Relaxed structures: Fm-3m Cu(100) on Pa-3 PdSb2(100)

13 cells of Cu(100) on 2 of PdSb2(100), with [05-1] along [011]; the film is strained by +0.9% and +0.9% in the plane and −1.3% along its normal. The learned potential PET-MAD placed the film on the substrate, for up to three pairs of terminations. DFT then relaxed up to 6 Å on each side of the interface, with the rest of the substrate held and the rest of the film rigid, and the same atoms of each slab alone.

The interface (Cu91Pd16Sb32), relaxed in r2SCAN+rVV10:
139
Lattice="6.4948 6.4948 0 -6.4948 6.4948 0 0 0 38.4" pbc="T T F"
Sb -0.944 1.539 7.537
Sb -2.31 4.782 7.534
Sb 4.185 4.782 7.534
Sb -0.944 8.034 7.537
Pd -0.047 3.813 8.506
Pd -3.206 7.057 8.499
Pd 3.288 7.057 8.499
Pd -0.047 10.308 8.506
Sb 2.402 2.985 8.906
Sb -5.655 6.236 8.906
Sb 0.84 6.236 8.906
Sb 2.403 9.48 8.906
Sb -0.89 2.385 10.612
Sb -2.357 5.631 10.607
Sb 4.138 5.631 10.607
Sb -0.89 8.88 10.612
Pd 3.223 3.265 11.45
Pd -6.47 6.514 11.452
Pd 0.025 6.514 11.452
Pd 3.223 9.76 11.45
Sb 0.821 4.068 12.246
Sb -4.068 7.316 12.246
Sb 2.427 7.316 12.246
Sb 0.821 10.563 12.246
Sb -2.446 4.007 13.87
Sb -0.8 7.241 13.883
Sb 5.67 7.271 13.856
Sb -2.432 10.509 13.865
Pd -0.009 3.213 14.657
Pd -3.223 6.435 14.67
Pd 3.239 6.439 14.661
Pd -0.027 9.659 14.674
Sb -4.077 8.857 15.439
Sb 0.843 12.072 15.381
Sb 0.807 5.622 15.543
Sb 2.404 8.84 15.464
Sb -0.903 2.392 17.049
Sb 4.06 5.586 17.084
Sb -2.393 5.652 17.182
Sb -0.864 8.866 17.209
Pd 6.41 6.512 17.737
Pd 3.236 3.249 17.918
Pd -3.219 3.261 17.909
Pd -0.06 6.521 18.115
Sb -4.235 7.401 18.432
Sb 0.903 10.702 18.413
Sb 0.754 4.044 18.61
Sb 2.442 7.326 18.592
Cu -1.05 5.04 20.348
Cu -0.485 2.482 20.419
Cu -3.53 4.529 20.428
Cu 4.074 6.056 20.391
Cu -6.435 6.493 20.44
Cu -1.546 7.507 20.36
Cu -1.942 10.028 20.375
Cu 2.126 2.944 20.479
Cu 1.516 5.623 20.503
Cu 0.861 8.078 20.505
Cu 3.553 8.611 20.477
Cu -3.967 6.966 20.797
Cu 0.47 10.535 20.788
Cu -1.965 3.539 22.192
Cu 0.517 4.034 22.161
Cu 3.023 4.54 22.175
Cu -0.029 6.525 22.225
Cu 2.524 7.047 22.201
Cu 5.024 7.529 22.193
Cu 0.969 1.555 22.27
Cu -2.423 5.968 22.253
Cu -2.943 8.555 22.278
Cu -0.553 8.988 22.271
Cu 2.038 9.5 22.284
Cu -1.06 11.567 22.27
Cu -4.988 5.512 22.364
Cu 1.51 5.528 23.943
Cu -0.012 0.046 24.003
Cu -0.497 2.547 23.984
Cu 2.001 3.049 23.966
Cu -3.462 4.511 24.007
Cu -0.962 5.007 23.988
Cu 3.983 6.042 23.993
Cu -3.973 7.038 23.98
Cu -1.49 7.51 24.016
Cu 1.009 8.009 23.982
Cu 3.532 8.515 23.972
Cu -2.004 10.042 24.008
Cu 0.485 10.504 23.988
Cu 1.008 1.53 25.737
Cu -1.99 3.529 25.737
Cu 0.508 4.028 25.737
Cu 3.006 4.528 25.737
Cu -4.987 5.527 25.737
Cu -2.489 6.027 25.737
Cu 0.009 6.526 25.737
Cu 2.507 7.026 25.737
Cu 5.005 7.525 25.737
Cu -2.989 8.524 25.737
Cu -0.491 9.024 25.737
Cu 2.007 9.524 25.737
Cu -0.99 11.522 25.737
Cu 0.009 0.032 27.466
Cu -0.491 2.53 27.466
Cu 2.007 3.03 27.466
Cu -3.488 4.529 27.466
Cu -0.99 5.028 27.466
Cu 1.508 5.528 27.466
Cu 4.006 6.027 27.466
Cu -3.988 7.027 27.466
Cu -1.49 7.526 27.466
Cu 1.008 8.026 27.466
Cu 3.506 8.525 27.466
Cu -1.989 10.024 27.466
Cu 0.509 10.524 27.466
Cu 1.007 1.529 29.223
Cu -1.991 3.527 29.223
Cu 0.507 4.027 29.223
Cu 3.005 4.527 29.223
Cu -4.988 5.526 29.223
Cu -2.49 6.026 29.223
Cu 0.008 6.525 29.223
Cu 2.506 7.025 29.223
Cu 5.004 7.524 29.223
Cu -2.99 8.524 29.223
Cu -0.492 9.023 29.223
Cu 2.006 9.523 29.223
Cu -0.991 11.521 29.223
Cu 0.008 0.031 30.917
Cu -0.492 2.529 30.917
Cu 2.006 3.029 30.917
Cu -3.49 4.527 30.917
Cu -0.992 5.027 30.917
Cu 1.506 5.526 30.917
Cu 4.004 6.026 30.917
Cu -3.989 7.025 30.917
Cu -1.491 7.525 30.917
Cu 1.007 8.024 30.917
Cu 3.505 8.524 30.917
Cu -1.991 10.023 30.917
Cu 0.507 10.523 30.917

The strained slab of Fm-3m Cu(100) alone (Cu91), relaxed in r2SCAN+rVV10:
91
Lattice="6.4948 6.4948 0 -6.4948 6.4948 0 0 0 24" pbc="T T F"
Cu -0.003 0.019 6.783
Cu -0.501 2.517 6.784
Cu 1.996 3.015 6.784
Cu -3.5 4.515 6.783
Cu -1.002 5.014 6.784
Cu 1.496 5.514 6.783
Cu 3.994 6.014 6.783
Cu -4 7.013 6.783
Cu -1.502 7.512 6.783
Cu 0.997 8.012 6.783
Cu 3.496 8.512 6.783
Cu -2.001 10.011 6.783
Cu 0.497 10.511 6.783
Cu 0.997 1.516 8.491
Cu -2.001 3.516 8.491
Cu 0.498 4.015 8.491
Cu 2.995 4.515 8.49
Cu -4.999 5.514 8.49
Cu -2.501 6.014 8.49
Cu -0.002 6.513 8.49
Cu 2.496 7.013 8.49
Cu 4.994 7.512 8.491
Cu -3 8.511 8.49
Cu -0.502 9.011 8.49
Cu 1.996 9.511 8.49
Cu -1.002 11.509 8.49
Cu -0.002 0.018 10.246
Cu -0.501 2.517 10.246
Cu 1.997 3.016 10.246
Cu -3.5 4.515 10.245
Cu -1.002 5.015 10.245
Cu 1.496 5.514 10.246
Cu 3.994 6.014 10.246
Cu -3.999 7.013 10.246
Cu -1.5 7.513 10.246
Cu 0.997 8.012 10.246
Cu 3.495 8.512 10.246
Cu -2 10.01 10.245
Cu 0.497 10.51 10.245
Cu 0.997 1.517 12.002
Cu -2 3.516 12.002
Cu 0.498 4.015 12.002
Cu 2.996 4.515 12.002
Cu -4.998 5.514 12.002
Cu -2.5 6.014 12.002
Cu -0.002 6.513 12.002
Cu 2.496 7.013 12.002
Cu 4.994 7.512 12.002
Cu -2.999 8.512 12.002
Cu -0.501 9.011 12.002
Cu 1.996 9.511 12.002
Cu -1.001 11.509 12.002
Cu -0.002 0.019 13.731
Cu -0.501 2.517 13.731
Cu 1.997 3.017 13.731
Cu -3.499 4.516 13.731
Cu -1.001 5.015 13.731
Cu 1.497 5.515 13.731
Cu 3.995 6.015 13.731
Cu -3.998 7.014 13.731
Cu -1.5 7.513 13.731
Cu 0.998 8.013 13.731
Cu 3.496 8.513 13.731
Cu -2 10.011 13.731
Cu 0.498 10.511 13.731
Cu 0.996 1.516 15.487
Cu -2.001 3.515 15.487
Cu 0.497 4.014 15.487
Cu 2.995 4.514 15.487
Cu -4.999 5.513 15.487
Cu -2.501 6.013 15.487
Cu -0.003 6.512 15.487
Cu 2.495 7.012 15.487
Cu 4.993 7.511 15.487
Cu -3 8.511 15.487
Cu -0.502 9.01 15.487
Cu 1.995 9.51 15.487
Cu -1.002 11.508 15.487
Cu -0.003 0.018 17.182
Cu -0.503 2.516 17.182
Cu 1.995 3.016 17.182
Cu -3.5 4.514 17.182
Cu -1.002 5.014 17.182
Cu 1.496 5.514 17.182
Cu 3.994 6.013 17.182
Cu -4 7.012 17.182
Cu -1.502 7.512 17.182
Cu 0.996 8.012 17.182
Cu 3.494 8.511 17.182
Cu -2.001 10.01 17.182
Cu 0.497 10.51 17.182
